Relaxed structures from a DFT study of NbBr3 adsorbed on Si-terminated NbSi2(10-12)

They can include metastable forms and reference structures, such as a clean host or a free molecule. Learned potentials proposed many of the starting structures, and made any amorphous part.

A slab (Br3Nb28Si60), relaxed in rev-vdW-DF2 with the first 45 atoms held:
91
Lattice="14.3393 0 0 -4.658 10.7008 0 0 0 25" pbc="T T F"
Si 10.837 1.617 6
Si 6.56 2.243 6.037
Si -0.275 5.184 6
Si 9.787 5.81 6.037
Si 2.952 8.751 6
Si -1.325 9.377 6.037
Si 13.782 0.504 6.487
Si 2.67 4.071 6.487
Si 5.897 7.638 6.487
Nb 8.364 0.541 6.881
Si 4.105 1.081 6.863
Nb 11.592 4.108 6.881
Si 7.332 4.648 6.863
Nb 0.479 7.674 6.881
Si 10.559 8.215 6.863
Nb 0.284 2.986 7.313
Nb 3.511 6.553 7.313
Nb 6.738 10.12 7.313
Nb 1.702 0.082 7.744
Nb 4.929 3.648 7.744
Nb 8.156 7.215 7.744
Si 9.119 3.031 7.763
Si -1.993 6.598 7.763
Si 1.234 10.165 7.763
Si 12.238 1.901 8.138
Si 1.126 5.468 8.138
Si 4.353 9.035 8.138
Si 6.803 2.023 8.588
Si 2.526 2.649 8.626
Si 10.03 5.59 8.588
Si 5.753 6.216 8.626
Si -1.082 9.157 8.588
Si 8.981 9.783 8.626
Si 9.748 0.911 9.076
Si -1.364 4.478 9.076
Si 1.863 8.045 9.076
Nb 4.331 0.947 9.47
Si 0.071 1.487 9.451
Nb 7.558 4.514 9.47
Si 3.298 5.054 9.451
Nb 10.785 8.081 9.47
Si 6.525 8.621 9.451
Nb 10.589 3.393 9.901
Nb -0.523 6.96 9.901
Nb 2.704 10.526 9.901
Si 5.078 3.42 10.309
Nb 0.892 4.051 10.324
Si 8.295 6.985 10.317
Nb 4.111 7.63 10.318
Si -2.79 10.574 10.319
Nb 12.021 0.529 10.438
Si 8.179 2.305 10.699
Si 11.444 5.864 10.742
Si 0.337 9.441 10.738
Si 1.726 6.622 11.144
Si 9.282 9.547 11.111
Si 2.741 2.432 11.234
Si 12.874 3.137 11.178
Si 5.953 5.995 11.234
Si 4.966 10.22 11.216
Si 5.7 1.344 11.689
Si 8.953 4.899 11.722
Si -2.135 8.455 11.673
Nb 0.354 1.377 12.018
Nb 3.546 4.93 12.013
Si 10.289 1.902 12.11
Si -0.681 5.439 12.088
Nb 6.739 8.485 12.056
Si 2.562 9.057 12.226
Nb 3.353 0.214 12.407
Nb 6.572 3.777 12.391
Nb 9.777 7.368 12.414
Nb 7.932 0.892 12.885
Nb 11.216 4.438 12.948
Si 4.33 7.395 12.947
Nb 0.097 8.017 12.94
Si 1.147 3.85 13.035
Si 12.4 1.923 13.193
Si 4.163 2.642 13.217
Si 7.405 6.18 13.21
Si 8.222 10.311 13.186
Si -3.664 9.791 13.27
Si 1.928 6.207 13.525
Si 8.85 3.291 13.588
Si -2.375 6.901 13.605
Si 4.868 9.724 13.609
Si 1 10.504 13.598
Nb -0.384 5.64 14.672
Br 12.055 4.003 15.5
Br -0.045 8.084 15.684
Br 0.998 4.818 16.64

A slab (Br3Nb28Si60), relaxed in rev-vdW-DF2 with the first 45 atoms held:
91
Lattice="14.3393 0 0 -4.658 10.7008 0 0 0 25" pbc="T T F"
Si 10.837 1.617 6
Si 6.56 2.243 6.037
Si -0.275 5.184 6
Si 9.787 5.81 6.037
Si 2.952 8.751 6
Si -1.325 9.377 6.037
Si 13.782 0.504 6.487
Si 2.67 4.071 6.487
Si 5.897 7.638 6.487
Nb 8.364 0.541 6.881
Si 4.105 1.081 6.863
Nb 11.592 4.108 6.881
Si 7.332 4.648 6.863
Nb 0.479 7.674 6.881
Si 10.559 8.215 6.863
Nb 0.284 2.986 7.313
Nb 3.511 6.553 7.313
Nb 6.738 10.12 7.313
Nb 1.702 0.082 7.744
Nb 4.929 3.648 7.744
Nb 8.156 7.215 7.744
Si 9.119 3.031 7.763
Si -1.993 6.598 7.763
Si 1.234 10.165 7.763
Si 12.238 1.901 8.138
Si 1.126 5.468 8.138
Si 4.353 9.035 8.138
Si 6.803 2.023 8.588
Si 2.526 2.649 8.626
Si 10.03 5.59 8.588
Si 5.753 6.216 8.626
Si -1.082 9.157 8.588
Si 8.981 9.783 8.626
Si 9.748 0.911 9.076
Si -1.364 4.478 9.076
Si 1.863 8.045 9.076
Nb 4.331 0.947 9.47
Si 0.071 1.487 9.451
Nb 7.558 4.514 9.47
Si 3.298 5.054 9.451
Nb 10.785 8.081 9.47
Si 6.525 8.621 9.451
Nb 10.589 3.393 9.901
Nb -0.523 6.96 9.901
Nb 2.704 10.526 9.901
Nb 12.004 0.484 10.324
Si 5.068 3.418 10.317
Nb 0.884 4.063 10.318
Si 8.323 7.008 10.319
Si -2.807 10.554 10.309
Nb 4.135 7.663 10.438
Si 8.218 2.297 10.742
Si 11.449 5.874 10.737
Si 0.294 9.439 10.699
Si 12.838 3.054 11.144
Si 6.055 5.98 11.111
Si 2.726 2.428 11.235
Si 1.739 6.652 11.216
Si 9.196 9.566 11.233
Si 4.989 10.272 11.178
Si 5.726 1.333 11.722
Si 8.977 4.889 11.673
Si -2.186 8.479 11.689
Nb 0.319 1.363 12.013
Nb 6.808 8.511 12.018
Si 10.433 1.871 12.088
Nb 3.512 4.918 12.056
Si 2.404 9.037 12.11
Si -0.665 5.491 12.226
Nb 3.345 0.21 12.391
Nb 6.551 3.801 12.414
Nb 9.807 7.349 12.407
Nb 7.988 0.871 12.949
Si 1.103 3.83 12.947
Nb 11.209 4.451 12.94
Nb 0.047 8.026 12.884
Si 12.261 0.284 13.035
Si 4.178 2.614 13.21
Si 4.996 6.743 13.185
Si 4.515 9.057 13.194
Si -3.723 9.777 13.217
Si 7.449 6.224 13.271
Si 13.041 2.644 13.525
Si 8.739 3.334 13.604
Si 1.642 6.159 13.608
Si -2.227 6.936 13.598
Si 0.965 10.425 13.588
Nb 10.729 2.073 14.673
Br 8.828 0.44 15.501
Br 11.064 4.521 15.684
Br 12.105 1.26 16.647

A slab (Br3Nb28Si60), relaxed in rev-vdW-DF2 with the first 45 atoms held:
91
Lattice="14.3393 0 0 -4.658 10.7008 0 0 0 25" pbc="T T F"
Si 10.837 1.617 6
Si 6.56 2.243 6.037
Si -0.275 5.184 6
Si 9.787 5.81 6.037
Si 2.952 8.751 6
Si -1.325 9.377 6.037
Si 13.782 0.504 6.487
Si 2.67 4.071 6.487
Si 5.897 7.638 6.487
Nb 8.364 0.541 6.881
Si 4.105 1.081 6.863
Nb 11.592 4.108 6.881
Si 7.332 4.648 6.863
Nb 0.479 7.674 6.881
Si 10.559 8.215 6.863
Nb 0.284 2.986 7.313
Nb 3.511 6.553 7.313
Nb 6.738 10.12 7.313
Nb 1.702 0.082 7.744
Nb 4.929 3.648 7.744
Nb 8.156 7.215 7.744
Si 9.119 3.031 7.763
Si -1.993 6.598 7.763
Si 1.234 10.165 7.763
Si 12.238 1.901 8.138
Si 1.126 5.468 8.138
Si 4.353 9.035 8.138
Si 6.803 2.023 8.588
Si 2.526 2.649 8.626
Si 10.03 5.59 8.588
Si 5.753 6.216 8.626
Si -1.082 9.157 8.588
Si 8.981 9.783 8.626
Si 9.748 0.911 9.076
Si -1.364 4.478 9.076
Si 1.863 8.045 9.076
Nb 4.331 0.947 9.47
Si 0.071 1.487 9.451
Nb 7.558 4.514 9.47
Si 3.298 5.054 9.451
Nb 10.785 8.081 9.47
Si 6.525 8.621 9.451
Nb 10.589 3.393 9.901
Nb -0.523 6.96 9.901
Nb 2.704 10.526 9.901
Nb 12.005 0.509 10.327
Si 5.088 3.424 10.312
Nb 0.891 4.052 10.315
Si 8.298 6.987 10.307
Nb 4.114 7.627 10.322
Si -2.793 10.57 10.314
Si 8.223 2.304 10.712
Si 0.342 9.436 10.747
Si 11.438 5.858 10.757
Si 2.74 2.428 11.226
Si 12.836 3.077 11.179
Si 1.726 6.636 11.169
Si 9.18 9.58 11.235
Si 4.951 10.2 11.181
Si 5.958 6.001 11.254
Si 5.713 1.337 11.691
Si 8.967 4.898 11.72
Si -2.127 8.479 11.664
Nb 0.336 1.396 12.027
Nb 3.544 4.934 12.019
Nb 6.762 8.513 12.049
Si -0.691 5.438 12.055
Si 10.48 1.893 12.23
Si 2.562 9.051 12.23
Nb 3.36 0.221 12.406
Nb 6.599 3.776 12.395
Nb 9.789 7.37 12.388
Nb 7.961 0.892 12.877
Si 12.293 0.206 12.962
Si 1.127 3.874 12.999
Nb 11.261 4.46 13.012
Si 4.352 7.415 12.951
Nb 0.095 7.998 12.963
Si 4.171 2.651 13.201
Si 7.44 6.197 13.21
Si -3.683 9.788 13.19
Si 12.918 2.561 13.558
Si 8.891 3.266 13.568
Si 1.911 6.191 13.564
Si -2.384 6.964 13.582
Si 4.965 9.798 13.593
Si 1.025 10.494 13.603
Nb -0.517 5.528 14.631
Br -0.054 7.936 15.747
Br 11.434 4.843 15.763
Br 0.597 4.243 16.505
